Relaxed structures from a DFT study of an adlayer of OH on Ir(211)

They can include metastable forms and reference structures, such as a clean host or a free molecule. Learned potentials proposed many of the starting structures, and made any amorphous part.

A slab (H8Ir72O8), relaxed in rev-vdW-DF2 with the first 36 atoms held:
88
Lattice="10.5678 0 0 -2.1136 10.3543 0 0 0 25" pbc="T T F"
Ir 9.511 0.863 6
Ir 7.397 2.589 6
Ir 5.284 4.314 6
Ir 3.17 6.04 6
Ir 1.057 7.766 6
Ir -1.057 9.492 6
Ir 3.523 0 6.788
Ir 1.409 1.726 6.788
Ir -0.705 3.451 6.788
Ir 7.75 5.177 6.788
Ir 5.636 6.903 6.788
Ir 3.523 8.629 6.788
Ir 5.988 0.863 7.575
Ir 3.875 2.589 7.575
Ir 1.761 4.314 7.575
Ir -0.352 6.04 7.575
Ir 8.102 7.766 7.575
Ir 5.988 9.492 7.575
Ir 0 0 8.363
Ir 8.454 1.726 8.363
Ir 6.341 3.451 8.363
Ir 4.227 5.177 8.363
Ir 2.114 6.903 8.363
Ir 0 8.629 8.363
Ir 2.466 0.863 9.151
Ir 0.352 2.589 9.151
Ir 8.806 4.314 9.151
Ir 6.693 6.04 9.151
Ir 4.579 7.766 9.151
Ir 2.466 9.492 9.151
Ir 7.045 0 9.938
Ir 4.932 1.726 9.938
Ir 2.818 3.451 9.938
Ir 0.705 5.177 9.938
Ir -1.409 6.903 9.938
Ir 7.045 8.629 9.938
Ir 9.495 0.844 10.71
Ir 7.382 2.565 10.69
Ir 5.271 4.293 10.702
Ir 3.154 6.018 10.688
Ir 1.042 7.751 10.702
Ir -1.077 9.471 10.687
Ir 1.401 1.705 11.455
Ir 9.848 3.436 11.457
Ir 7.738 5.158 11.455
Ir 5.609 6.895 11.486
Ir 3.508 8.607 11.505
Ir 1.406 10.331 11.486
Ir 5.989 0.852 12.285
Ir 3.904 2.602 12.339
Ir 1.756 4.312 12.27
Ir -0.347 6.062 12.333
Ir 8.105 7.781 12.278
Ir 5.997 9.507 12.375
Ir 2.115 6.891 13.039
Ir 0.028 0.019 13.095
Ir 8.46 1.761 13.093
Ir 6.382 3.461 13.085
Ir 4.239 5.179 13.069
Ir -0.013 8.663 13.06
Ir 6.699 6.015 13.744
Ir 2.432 0.888 13.77
Ir 0.326 2.56 13.755
Ir 8.817 4.296 13.769
Ir 4.571 7.716 13.823
Ir 2.423 9.471 13.809
Ir 6.99 0.08 14.597
Ir 4.969 1.686 14.586
Ir 2.765 3.505 14.636
Ir 0.769 5.177 14.646
Ir 9.112 6.919 14.589
Ir 7.119 8.562 14.596
H 5.095 4.003 15.542
H 9.274 0.549 15.563
O 4.498 3.272 15.836
H 0.794 7.559 15.763
O 2.018 8.768 15.752
O 6.553 10.167 15.817
H 3.686 6.348 15.925
O 0.159 6.777 15.851
O 4.032 7.266 15.887
O 1.97 4.57 16.04
H 3.187 7.881 15.983
O 7.929 7.526 16.24
O 5.795 0.66 16.259
H 2.077 9.532 16.359
H 6.265 1.293 16.84
H 8.443 8.125 16.82

A slab (H8Ir72O8), relaxed in rev-vdW-DF2 with the first 36 atoms held:
88
Lattice="10.5678 0 0 -2.1136 10.3543 0 0 0 25" pbc="T T F"
Ir 9.511 0.863 6
Ir 7.397 2.589 6
Ir 5.284 4.314 6
Ir 3.17 6.04 6
Ir 1.057 7.766 6
Ir -1.057 9.492 6
Ir 3.523 0 6.788
Ir 1.409 1.726 6.788
Ir -0.705 3.451 6.788
Ir 7.75 5.177 6.788
Ir 5.636 6.903 6.788
Ir 3.523 8.629 6.788
Ir 5.988 0.863 7.575
Ir 3.875 2.589 7.575
Ir 1.761 4.314 7.575
Ir -0.352 6.04 7.575
Ir 8.102 7.766 7.575
Ir 5.988 9.492 7.575
Ir 0 0 8.363
Ir 8.454 1.726 8.363
Ir 6.341 3.451 8.363
Ir 4.227 5.177 8.363
Ir 2.114 6.903 8.363
Ir 0 8.629 8.363
Ir 2.466 0.863 9.151
Ir 0.352 2.589 9.151
Ir 8.806 4.314 9.151
Ir 6.693 6.04 9.151
Ir 4.579 7.766 9.151
Ir 2.466 9.492 9.151
Ir 7.045 0 9.938
Ir 4.932 1.726 9.938
Ir 2.818 3.451 9.938
Ir 0.705 5.177 9.938
Ir -1.409 6.903 9.938
Ir 7.045 8.629 9.938
Ir 9.499 0.851 10.689
Ir 7.377 2.573 10.689
Ir 5.274 4.304 10.704
Ir 3.157 6.029 10.697
Ir 1.042 7.748 10.699
Ir -1.062 9.478 10.693
Ir 1.39 1.701 11.512
Ir 9.842 3.43 11.506
Ir 7.732 5.157 11.507
Ir 5.63 6.87 11.494
Ir 3.501 8.607 11.451
Ir 1.379 10.346 11.487
Ir 5.978 0.883 12.286
Ir 3.842 2.585 12.324
Ir 1.762 4.289 12.289
Ir -0.367 6.032 12.291
Ir 8.08 7.758 12.305
Ir 6.007 9.484 12.263
Ir 8.431 1.725 13.026
Ir 6.337 3.45 13.048
Ir 8.448 10.351 13.022
Ir 4.212 5.205 13.072
Ir 2.121 6.92 13.102
Ir 0.023 8.619 13.054
Ir 0.321 2.566 13.834
Ir 8.81 4.347 13.818
Ir 4.555 7.772 13.768
Ir 2.496 9.511 13.766
Ir 2.43 0.819 13.855
Ir 6.637 6.046 13.852
Ir 0.691 5.234 14.55
Ir 6.988 0.009 14.557
Ir 5.028 1.672 14.589
Ir 2.797 3.53 14.6
Ir -1.267 6.909 14.59
Ir 7.024 8.721 14.607
O 1.841 0.182 15.696
O -0.263 1.948 15.694
O 6.211 5.297 15.746
H 9.195 0.716 15.797
H 5.108 3.964 15.813
O 8.591 4.044 15.767
O 8.737 8.391 15.823
H -1.192 9.215 15.783
O 4.472 3.172 15.85
O 6.421 10.285 15.889
H 1.22 0.881 16.026
H 7.717 4.445 16.031
H 9.765 2.693 16.067
O 1.743 4.501 16.185
H 5.981 6.045 16.328
H 2.305 5.174 16.619

A slab (H8Ir72O8), relaxed in rev-vdW-DF2 with the first 36 atoms held:
88
Lattice="10.5678 0 0 -2.1136 10.3543 0 0 0 25" pbc="T T F"
Ir 9.511 0.863 6
Ir 7.397 2.589 6
Ir 5.284 4.314 6
Ir 3.17 6.04 6
Ir 1.057 7.766 6
Ir -1.057 9.492 6
Ir 3.523 0 6.788
Ir 1.409 1.726 6.788
Ir -0.705 3.451 6.788
Ir 7.75 5.177 6.788
Ir 5.636 6.903 6.788
Ir 3.523 8.629 6.788
Ir 5.988 0.863 7.575
Ir 3.875 2.589 7.575
Ir 1.761 4.314 7.575
Ir -0.352 6.04 7.575
Ir 8.102 7.766 7.575
Ir 5.988 9.492 7.575
Ir 0 0 8.363
Ir 8.454 1.726 8.363
Ir 6.341 3.451 8.363
Ir 4.227 5.177 8.363
Ir 2.114 6.903 8.363
Ir 0 8.629 8.363
Ir 2.466 0.863 9.151
Ir 0.352 2.589 9.151
Ir 8.806 4.314 9.151
Ir 6.693 6.04 9.151
Ir 4.579 7.766 9.151
Ir 2.466 9.492 9.151
Ir 7.045 0 9.938
Ir 4.932 1.726 9.938
Ir 2.818 3.451 9.938
Ir 0.705 5.177 9.938
Ir -1.409 6.903 9.938
Ir 7.045 8.629 9.938
Ir 9.497 0.847 10.686
Ir 7.383 2.567 10.712
Ir 5.27 4.294 10.685
Ir 3.156 6.024 10.705
Ir 1.044 7.751 10.684
Ir -1.073 9.472 10.706
Ir 1.391 1.716 11.454
Ir 9.836 3.447 11.489
Ir 7.748 5.154 11.487
Ir 5.622 6.893 11.481
Ir 3.522 8.607 11.485
Ir 1.401 10.336 11.455
Ir 3.88 2.595 12.279
Ir 1.773 4.336 12.345
Ir -0.351 6.041 12.284
Ir 5.982 9.485 12.284
Ir 6.007 0.877 12.369
Ir 8.12 7.79 12.35
Ir 0.014 0.029 13.088
Ir 8.485 1.714 13.071
Ir 6.333 3.469 13.072
Ir 4.254 5.176 13.054
Ir 2.098 6.933 13.052
Ir 0.023 8.641 13.084
Ir 2.456 0.853 13.749
Ir 0.353 2.547 13.76
Ir 8.785 4.277 13.809
Ir 6.676 6.013 13.755
Ir 4.549 7.728 13.805
Ir 2.423 9.481 13.767
Ir 4.856 1.755 14.602
Ir 2.848 3.428 14.592
Ir 0.673 5.233 14.605
Ir -1.347 6.854 14.604
Ir 7.004 8.656 14.589
Ir 4.981 10.303 14.603
H -1.282 9.201 15.557
H 2.987 5.821 15.737
O 4.029 7.069 15.655
O 8.467 3.865 15.754
O 2.349 5.023 15.802
O 8.673 8.474 15.823
O 6.559 1.57 15.875
H 7.844 3.114 15.864
O -0.5 5.849 16.227
O 3.738 2.458 16.261
H 4.479 7.607 16.337
O 5.819 9.255 16.268
H 9.447 5.074 16.392
H 6.236 1.191 16.718
H 4.235 3.146 16.752
H 6.373 9.833 16.829

A slab (H10Ir72O10), relaxed in rev-vdW-DF2 with the first 36 atoms held:
92
Lattice="10.5678 0 0 -2.1136 10.3543 0 0 0 25" pbc="T T F"
Ir 9.511 0.863 6
Ir 7.397 2.589 6
Ir 5.284 4.314 6
Ir 3.17 6.04 6
Ir 1.057 7.766 6
Ir -1.057 9.492 6
Ir 3.523 0 6.788
Ir 1.409 1.726 6.788
Ir -0.705 3.451 6.788
Ir 7.75 5.177 6.788
Ir 5.636 6.903 6.788
Ir 3.523 8.629 6.788
Ir 5.988 0.863 7.575
Ir 3.875 2.589 7.575
Ir 1.761 4.314 7.575
Ir -0.352 6.04 7.575
Ir 8.102 7.766 7.575
Ir 5.988 9.492 7.575
Ir 0 0 8.363
Ir 8.454 1.726 8.363
Ir 6.341 3.451 8.363
Ir 4.227 5.177 8.363
Ir 2.114 6.903 8.363
Ir 0 8.629 8.363
Ir 2.466 0.863 9.151
Ir 0.352 2.589 9.151
Ir 8.806 4.314 9.151
Ir 6.693 6.04 9.151
Ir 4.579 7.766 9.151
Ir 2.466 9.492 9.151
Ir 7.045 0 9.938
Ir 4.932 1.726 9.938
Ir 2.818 3.451 9.938
Ir 0.705 5.177 9.938
Ir -1.409 6.903 9.938
Ir 7.045 8.629 9.938
Ir 9.494 0.843 10.688
Ir 7.383 2.573 10.69
Ir 5.273 4.298 10.689
Ir 3.156 6.023 10.684
Ir 1.042 7.75 10.69
Ir -1.068 9.475 10.695
Ir 1.403 1.699 11.473
Ir 9.837 3.443 11.482
Ir 7.733 5.165 11.512
Ir 5.632 6.879 11.475
Ir 3.495 8.62 11.484
Ir 1.395 10.335 11.508
Ir 5.973 0.861 12.338
Ir 3.878 2.575 12.325
Ir 1.776 4.33 12.284
Ir -0.362 6.031 12.321
Ir 6.006 9.5 12.29
Ir 8.091 7.74 12.354
Ir 8.469 1.724 13.047
Ir 6.355 3.451 13.019
Ir 4.217 5.196 13.04
Ir 0.008 8.629 13.033
Ir -0.001 0.016 13.057
Ir 2.125 6.903 13.054
Ir 0.37 2.588 13.734
Ir 4.583 7.766 13.736
Ir 2.437 0.833 13.827
Ir 8.8 4.275 13.838
Ir 6.651 5.992 13.83
Ir 2.452 9.456 13.838
Ir 5 1.843 14.642
Ir 2.793 3.481 14.593
Ir 0.745 5.154 14.605
Ir -1.295 6.96 14.646
Ir 6.982 8.675 14.624
Ir 4.98 10.324 14.592
H 5.1 4.24 15.731
O 6.136 5.341 15.69
H 7.285 2.322 15.797
O 4.421 3.428 15.833
O 8.252 3.684 15.76
O 8.503 8.335 15.789
O 1.883 8.899 15.789
H -0.867 9.897 15.833
O 2.021 0.164 15.861
O 6.643 1.53 15.875
H 0.948 7.457 15.858
H 6.944 4.851 16.006
O 0.319 6.667 15.953
H 0.715 9.906 16.032
O 1.563 4.059 16.215
H 9.057 3.624 16.307
O 5.779 9.305 16.259
H 2.674 8.913 16.36
H 2.057 4.661 16.811
H 6.26 9.939 16.831

A slab (H10Ir72O10), relaxed in rev-vdW-DF2 with the first 36 atoms held:
92
Lattice="10.5678 0 0 -2.1136 10.3543 0 0 0 25" pbc="T T F"
Ir 9.511 0.863 6
Ir 7.397 2.589 6
Ir 5.284 4.314 6
Ir 3.17 6.04 6
Ir 1.057 7.766 6
Ir -1.057 9.492 6
Ir 3.523 0 6.788
Ir 1.409 1.726 6.788
Ir -0.705 3.451 6.788
Ir 7.75 5.177 6.788
Ir 5.636 6.903 6.788
Ir 3.523 8.629 6.788
Ir 5.988 0.863 7.575
Ir 3.875 2.589 7.575
Ir 1.761 4.314 7.575
Ir -0.352 6.04 7.575
Ir 8.102 7.766 7.575
Ir 5.988 9.492 7.575
Ir 0 0 8.363
Ir 8.454 1.726 8.363
Ir 6.341 3.451 8.363
Ir 4.227 5.177 8.363
Ir 2.114 6.903 8.363
Ir 0 8.629 8.363
Ir 2.466 0.863 9.151
Ir 0.352 2.589 9.151
Ir 8.806 4.314 9.151
Ir 6.693 6.04 9.151
Ir 4.579 7.766 9.151
Ir 2.466 9.492 9.151
Ir 7.045 0 9.938
Ir 4.932 1.726 9.938
Ir 2.818 3.451 9.938
Ir 0.705 5.177 9.938
Ir -1.409 6.903 9.938
Ir 7.045 8.629 9.938
Ir 9.5 0.85 10.685
Ir 7.388 2.576 10.686
Ir 5.275 4.303 10.69
Ir 3.155 6.022 10.687
Ir 1.047 7.755 10.692
Ir -1.067 9.479 10.688
Ir 1.403 1.694 11.489
Ir 9.837 3.44 11.479
Ir 7.737 5.152 11.514
Ir 5.617 6.882 11.508
Ir 3.506 8.606 11.502
Ir 1.392 10.333 11.513
Ir 5.95 0.856 12.29
Ir 3.867 2.577 12.347
Ir 1.764 4.324 12.282
Ir 8.103 7.728 12.289
Ir 5.978 9.483 12.285
Ir -0.368 6.023 12.357
Ir 10.556 0.009 13.05
Ir 8.468 1.72 13.043
Ir 6.342 3.451 13.018
Ir 4.211 5.179 13.021
Ir 2.116 6.894 13.025
Ir -0.008 8.636 13.025
Ir 0.348 2.596 13.741
Ir 2.412 0.836 13.849
Ir 6.67 6.028 13.838
Ir 4.597 7.809 13.823
Ir 2.436 9.488 13.832
Ir 8.765 4.274 13.851
Ir 7.158 0.016 14.576
Ir 5.026 1.794 14.632
Ir 2.784 3.505 14.602
Ir 0.774 5.146 14.605
Ir -1.379 7.013 14.629
Ir 7.03 8.73 14.57
O 8.214 3.64 15.702
H 5.098 4.183 15.73
O 6.108 5.406 15.709
H 0.96 7.536 15.721
O 1.939 8.816 15.704
O 1.969 0.171 15.77
H 7.324 2.308 15.822
O 4.435 3.385 15.823
O 0.308 6.737 15.813
O 4.331 7.442 15.768
O 6.688 1.482 15.881
H -1.395 9.283 15.924
H 7.601 4.337 16.045
O 8.513 8.512 15.953
H 5.541 6.136 16.072
H 3.53 7.939 16.073
H 1.309 9.503 16.053
O 1.611 4.109 16.247
H 1.757 0.948 16.321
H 2.117 4.723 16.819

A slab (H10Ir72O10), relaxed in rev-vdW-DF2 with the first 36 atoms held:
92
Lattice="10.5678 0 0 -2.1136 10.3543 0 0 0 25" pbc="T T F"
Ir 9.511 0.863 6
Ir 7.397 2.589 6
Ir 5.284 4.314 6
Ir 3.17 6.04 6
Ir 1.057 7.766 6
Ir -1.057 9.492 6
Ir 3.523 0 6.788
Ir 1.409 1.726 6.788
Ir -0.705 3.451 6.788
Ir 7.75 5.177 6.788
Ir 5.636 6.903 6.788
Ir 3.523 8.629 6.788
Ir 5.988 0.863 7.575
Ir 3.875 2.589 7.575
Ir 1.761 4.314 7.575
Ir -0.352 6.04 7.575
Ir 8.102 7.766 7.575
Ir 5.988 9.492 7.575
Ir 0 0 8.363
Ir 8.454 1.726 8.363
Ir 6.341 3.451 8.363
Ir 4.227 5.177 8.363
Ir 2.114 6.903 8.363
Ir 0 8.629 8.363
Ir 2.466 0.863 9.151
Ir 0.352 2.589 9.151
Ir 8.806 4.314 9.151
Ir 6.693 6.04 9.151
Ir 4.579 7.766 9.151
Ir 2.466 9.492 9.151
Ir 7.045 0 9.938
Ir 4.932 1.726 9.938
Ir 2.818 3.451 9.938
Ir 0.705 5.177 9.938
Ir -1.409 6.903 9.938
Ir 7.045 8.629 9.938
Ir 9.5 0.852 10.685
Ir 7.382 2.569 10.687
Ir 5.276 4.301 10.685
Ir 3.159 6.027 10.693
Ir 1.046 7.753 10.688
Ir -1.067 9.478 10.694
Ir 1.384 1.71 11.511
Ir 9.845 3.433 11.511
Ir 7.741 5.149 11.509
Ir 5.627 6.875 11.513
Ir 3.522 8.595 11.488
Ir 1.378 10.343 11.483
Ir 5.998 0.876 12.278
Ir 3.846 2.598 12.285
Ir 1.751 4.3 12.344
Ir -0.364 6.033 12.309
Ir 8.085 7.745 12.335
Ir 5.997 9.464 12.29
Ir 0.004 0 13.023
Ir 8.447 1.718 13.029
Ir 6.338 3.44 13.025
Ir 4.22 5.186 13.021
Ir 2.104 6.92 13.04
Ir 0.02 8.628 13.049
Ir 2.454 0.846 13.842
Ir 0.328 2.556 13.835
Ir 8.808 4.329 13.833
Ir 6.641 5.999 13.827
Ir 4.555 7.766 13.848
Ir 2.481 9.532 13.762
Ir 6.982 0.05 14.558
Ir 4.991 1.676 14.561
Ir 2.92 3.511 14.624
Ir 0.714 5.272 14.609
Ir -1.338 6.939 14.638
Ir 7.087 8.718 14.628
O -0.204 1.924 15.723
O 8.459 3.805 15.71
O 6.168 5.326 15.699
H 5.192 3.942 15.831
H 2.997 5.872 15.786
O 4.119 7.08 15.766
O 8.612 8.374 15.804
O 1.833 0.342 15.875
H 9.139 0.639 15.876
O 4.551 3.144 15.902
O 2.341 5.087 15.856
H -0.75 9.816 15.851
O 6.372 10.221 15.938
H 1.087 1.009 16.062
H 9.802 2.648 16.102
H 7.726 4.366 16.064
H 5.551 6.016 16.06
O -0.367 6.004 16.248
H 3.885 7.847 16.321
H 0.177 6.643 16.755

A slab (H10Ir72O10), relaxed in rev-vdW-DF2 with the first 36 atoms held:
92
Lattice="10.5678 0 0 -2.1136 10.3543 0 0 0 25" pbc="T T F"
Ir 9.511 0.863 6
Ir 7.397 2.589 6
Ir 5.284 4.314 6
Ir 3.17 6.04 6
Ir 1.057 7.766 6
Ir -1.057 9.492 6
Ir 3.523 0 6.788
Ir 1.409 1.726 6.788
Ir -0.705 3.451 6.788
Ir 7.75 5.177 6.788
Ir 5.636 6.903 6.788
Ir 3.523 8.629 6.788
Ir 5.988 0.863 7.575
Ir 3.875 2.589 7.575
Ir 1.761 4.314 7.575
Ir -0.352 6.04 7.575
Ir 8.102 7.766 7.575
Ir 5.988 9.492 7.575
Ir 0 0 8.363
Ir 8.454 1.726 8.363
Ir 6.341 3.451 8.363
Ir 4.227 5.177 8.363
Ir 2.114 6.903 8.363
Ir 0 8.629 8.363
Ir 2.466 0.863 9.151
Ir 0.352 2.589 9.151
Ir 8.806 4.314 9.151
Ir 6.693 6.04 9.151
Ir 4.579 7.766 9.151
Ir 2.466 9.492 9.151
Ir 7.045 0 9.938
Ir 4.932 1.726 9.938
Ir 2.818 3.451 9.938
Ir 0.705 5.177 9.938
Ir -1.409 6.903 9.938
Ir 7.045 8.629 9.938
Ir 9.501 0.852 10.676
Ir 7.383 2.578 10.688
Ir 5.27 4.303 10.683
Ir 3.161 6.026 10.699
Ir 1.047 7.751 10.686
Ir -1.068 9.475 10.703
Ir 1.384 1.709 11.503
Ir 9.843 3.434 11.508
Ir 7.731 5.159 11.511
Ir 5.624 6.877 11.511
Ir 3.521 8.598 11.492
Ir 1.385 10.34 11.476
Ir 6.011 0.863 12.276
Ir 3.856 2.584 12.289
Ir 1.734 4.316 12.315
Ir -0.359 6.031 12.306
Ir 5.972 9.472 12.301
Ir 8.092 7.753 12.353
Ir 8.457 1.722 13.012
Ir 6.321 3.456 13.024
Ir 4.22 5.175 13.039
Ir 0.024 8.631 13.05
Ir 8.446 10.353 13.009
Ir 2.113 6.932 13.065
Ir 2.479 0.872 13.84
Ir 0.321 2.561 13.838
Ir 8.777 4.293 13.827
Ir 6.67 6.026 13.823
Ir 4.537 7.771 13.847
Ir 2.46 9.504 13.769
Ir 7.097 0.077 14.622
Ir 4.876 1.776 14.566
Ir 2.931 3.43 14.585
Ir 0.71 5.253 14.602
Ir -1.306 6.895 14.616
Ir 7.075 8.783 14.639
O -0.177 1.924 15.747
H 7.146 2.476 15.723
O 8.203 3.644 15.687
O 4.103 7.025 15.743
O 8.623 8.348 15.735
O 6.465 1.683 15.804
O 2.385 4.94 15.836
H 3.022 5.736 15.784
O 6.443 5.699 15.755
H -0.761 9.788 15.809
O 1.837 0.305 15.861
H 9.209 0.583 15.996
H 5.588 6.126 16.034
H 1.108 0.984 16.061
H 7.653 4.384 16.058
O 6.461 10.151 16.063
H 9.871 2.655 16.156
O -0.386 5.941 16.26
H 3.862 7.771 16.323
H 0.138 6.567 16.801

A slab (H12Ir72O12), relaxed in rev-vdW-DF2 with the first 36 atoms held:
96
Lattice="10.5678 0 0 -2.1136 10.3543 0 0 0 25" pbc="T T F"
Ir 9.511 0.863 6
Ir 7.397 2.589 6
Ir 5.284 4.314 6
Ir 3.17 6.04 6
Ir 1.057 7.766 6
Ir -1.057 9.492 6
Ir 3.523 0 6.788
Ir 1.409 1.726 6.788
Ir -0.705 3.451 6.788
Ir 7.75 5.177 6.788
Ir 5.636 6.903 6.788
Ir 3.523 8.629 6.788
Ir 5.988 0.863 7.575
Ir 3.875 2.589 7.575
Ir 1.761 4.314 7.575
Ir -0.352 6.04 7.575
Ir 8.102 7.766 7.575
Ir 5.988 9.492 7.575
Ir 0 0 8.363
Ir 8.454 1.726 8.363
Ir 6.341 3.451 8.363
Ir 4.227 5.177 8.363
Ir 2.114 6.903 8.363
Ir 0 8.629 8.363
Ir 2.466 0.863 9.151
Ir 0.352 2.589 9.151
Ir 8.806 4.314 9.151
Ir 6.693 6.04 9.151
Ir 4.579 7.766 9.151
Ir 2.466 9.492 9.151
Ir 7.045 0 9.938
Ir 4.932 1.726 9.938
Ir 2.818 3.451 9.938
Ir 0.705 5.177 9.938
Ir -1.409 6.903 9.938
Ir 7.045 8.629 9.938
Ir 9.503 0.853 10.676
Ir 7.387 2.577 10.697
Ir 5.276 4.305 10.676
Ir 3.16 6.028 10.697
Ir 1.049 7.756 10.676
Ir -1.067 9.479 10.698
Ir 1.395 1.708 11.511
Ir 9.851 3.432 11.506
Ir 7.736 5.16 11.511
Ir 5.623 6.883 11.506
Ir 3.508 8.611 11.511
Ir 1.396 10.335 11.506
Ir 3.859 2.572 12.295
Ir -0.368 6.024 12.296
Ir 5.973 9.476 12.296
Ir 5.983 0.861 12.36
Ir 1.756 4.313 12.36
Ir 8.097 7.765 12.36
Ir 10.554 0.01 13.019
Ir 8.461 1.717 13.019
Ir 6.327 3.461 13.019
Ir 4.234 5.168 13.019
Ir 2.1 6.912 13.019
Ir 0.007 8.62 13.019
Ir 2.444 0.859 13.818
Ir 0.325 2.572 13.834
Ir 8.785 4.309 13.818
Ir 6.665 6.023 13.834
Ir 4.558 7.761 13.818
Ir 2.438 9.475 13.834
Ir 7.149 0.026 14.61
Ir 4.933 1.837 14.61
Ir 2.923 3.479 14.61
Ir 0.705 5.287 14.61
Ir -1.305 6.93 14.609
Ir 7.046 8.739 14.61
O 1.912 0.194 15.685
H 7.277 2.443 15.671
O 8.255 3.643 15.685
H 3.049 5.896 15.67
O 4.025 7.094 15.685
H -1.177 9.347 15.67
O 6.617 1.634 15.77
O 0.039 2.174 15.764
O 2.389 5.087 15.769
O 6.379 5.624 15.764
O 8.731 8.538 15.769
O 2.15 9.077 15.763
H 1.361 0.918 16.078
H 9.848 2.727 16.077
H 7.707 4.368 16.08
H 5.62 6.177 16.077
H 3.477 7.82 16.08
H 1.39 9.63 16.076
O 3.83 2.536 16.256
O -0.402 5.984 16.255
O 5.94 9.435 16.255
H 4.359 3.184 16.767
H 0.127 6.629 16.77
H 6.467 10.081 16.77

A slab (H12Ir72O12), relaxed in rev-vdW-DF2 with the first 36 atoms held:
96
Lattice="10.5678 0 0 -2.1136 10.3543 0 0 0 25" pbc="T T F"
Ir 9.511 0.863 6
Ir 7.397 2.589 6
Ir 5.284 4.314 6
Ir 3.17 6.04 6
Ir 1.057 7.766 6
Ir -1.057 9.492 6
Ir 3.523 0 6.788
Ir 1.409 1.726 6.788
Ir -0.705 3.451 6.788
Ir 7.75 5.177 6.788
Ir 5.636 6.903 6.788
Ir 3.523 8.629 6.788
Ir 5.988 0.863 7.575
Ir 3.875 2.589 7.575
Ir 1.761 4.314 7.575
Ir -0.352 6.04 7.575
Ir 8.102 7.766 7.575
Ir 5.988 9.492 7.575
Ir 0 0 8.363
Ir 8.454 1.726 8.363
Ir 6.341 3.451 8.363
Ir 4.227 5.177 8.363
Ir 2.114 6.903 8.363
Ir 0 8.629 8.363
Ir 2.466 0.863 9.151
Ir 0.352 2.589 9.151
Ir 8.806 4.314 9.151
Ir 6.693 6.04 9.151
Ir 4.579 7.766 9.151
Ir 2.466 9.492 9.151
Ir 7.045 0 9.938
Ir 4.932 1.726 9.938
Ir 2.818 3.451 9.938
Ir 0.705 5.177 9.938
Ir -1.409 6.903 9.938
Ir 7.045 8.629 9.938
Ir 9.503 0.854 10.676
Ir 7.387 2.578 10.697
Ir 5.275 4.304 10.679
Ir 3.162 6.029 10.698
Ir 1.05 7.757 10.678
Ir -1.067 9.479 10.7
Ir 1.392 1.709 11.507
Ir 9.849 3.434 11.504
Ir 7.736 5.163 11.51
Ir 5.625 6.886 11.505
Ir 3.508 8.613 11.512
Ir 1.394 10.336 11.51
Ir 3.864 2.578 12.291
Ir -0.365 6.024 12.297
Ir 5.973 9.476 12.298
Ir 5.985 0.863 12.357
Ir 1.759 4.315 12.356
Ir 8.098 7.765 12.362
Ir 10.555 0.008 13.022
Ir 8.459 1.718 13.018
Ir 6.328 3.462 13.022
Ir 4.236 5.17 13.022
Ir 2.102 6.911 13.02
Ir 0.006 8.622 13.026
Ir 2.446 0.862 13.813
Ir 0.324 2.577 13.826
Ir 8.784 4.307 13.818
Ir 6.673 6.027 13.834
Ir 4.559 7.759 13.819
Ir 2.438 9.475 13.836
Ir 7.146 0.03 14.61
Ir 4.915 1.826 14.606
Ir 2.921 3.458 14.606
Ir 0.712 5.28 14.609
Ir -1.297 6.927 14.612
Ir 7.05 8.747 14.614
H 7.248 2.429 15.68
O 8.245 3.637 15.677
H 3.048 5.857 15.682
O 4.037 7.076 15.676
H -1.187 9.305 15.698
O 1.953 0.338 15.753
O 6.595 1.62 15.776
O 0.007 2.149 15.75
O 2.383 5.059 15.777
O 6.431 5.674 15.765
O 8.733 8.527 15.801
O 2.142 9.024 15.76
H 1.202 0.949 16.004
H 9.808 2.689 16.068
H 7.69 4.358 16.075
H 5.615 6.142 16.074
H 3.486 7.793 16.08
H 1.382 9.553 16.093
O 3.761 2.441 16.247
O -0.4 5.969 16.251
O 5.933 9.435 16.252
H 3.145 1.675 16.411
H 0.126 6.604 16.781
H 6.448 10.079 16.783
